Relaxed crystal structures

CrRu2Be (Fm-3m), relaxed in r2SCAN:
{"group": "Fm-3m", "cell": {"a": 5.728}, "sites": [["Cr", "4a", 0, 0, 0], ["Ru", "8c", 0.25, 0.25, 0.25], ["Be", "4b", 0.5, 0.5, 0.5]]}

Ti2RuBe (Fm-3m), relaxed in r2SCAN:
{"group": "Fm-3m", "cell": {"a": 6.05}, "sites": [["Ru", "4a", 0, 0, 0], ["Ti", "8c", 0.25, 0.25, 0.25], ["Be", "4b", 0.5, 0.5, 0.5]]}

TiRuBe2 (Fm-3m), relaxed in r2SCAN:
{"group": "Fm-3m", "cell": {"a": 5.66}, "sites": [["Ru", "4a", 0, 0, 0], ["Be", "8c", 0.25, 0.25, 0.25], ["Ti", "4b", 0.5, 0.5, 0.5]]}

RuBe2Si (Fm-3m), relaxed in r2SCAN:
{"group": "Fm-3m", "cell": {"a": 5.485}, "sites": [["Ru", "4a", 0, 0, 0], ["Be", "8c", 0.25, 0.25, 0.25], ["Si", "4b", 0.5, 0.5, 0.5]]}

RuBeAl2 (Fm-3m), relaxed in r2SCAN:
{"group": "Fm-3m", "cell": {"a": 5.871}, "sites": [["Ru", "4a", 0, 0, 0], ["Al", "8c", 0.25, 0.25, 0.25], ["Be", "4b", 0.5, 0.5, 0.5]]}

CoRuBe2 (Fm-3m), relaxed in r2SCAN:
{"group": "Fm-3m", "cell": {"a": 5.403}, "sites": [["Ru", "4a", 0, 0, 0], ["Be", "8c", 0.25, 0.25, 0.25], ["Co", "4b", 0.5, 0.5, 0.5]]}
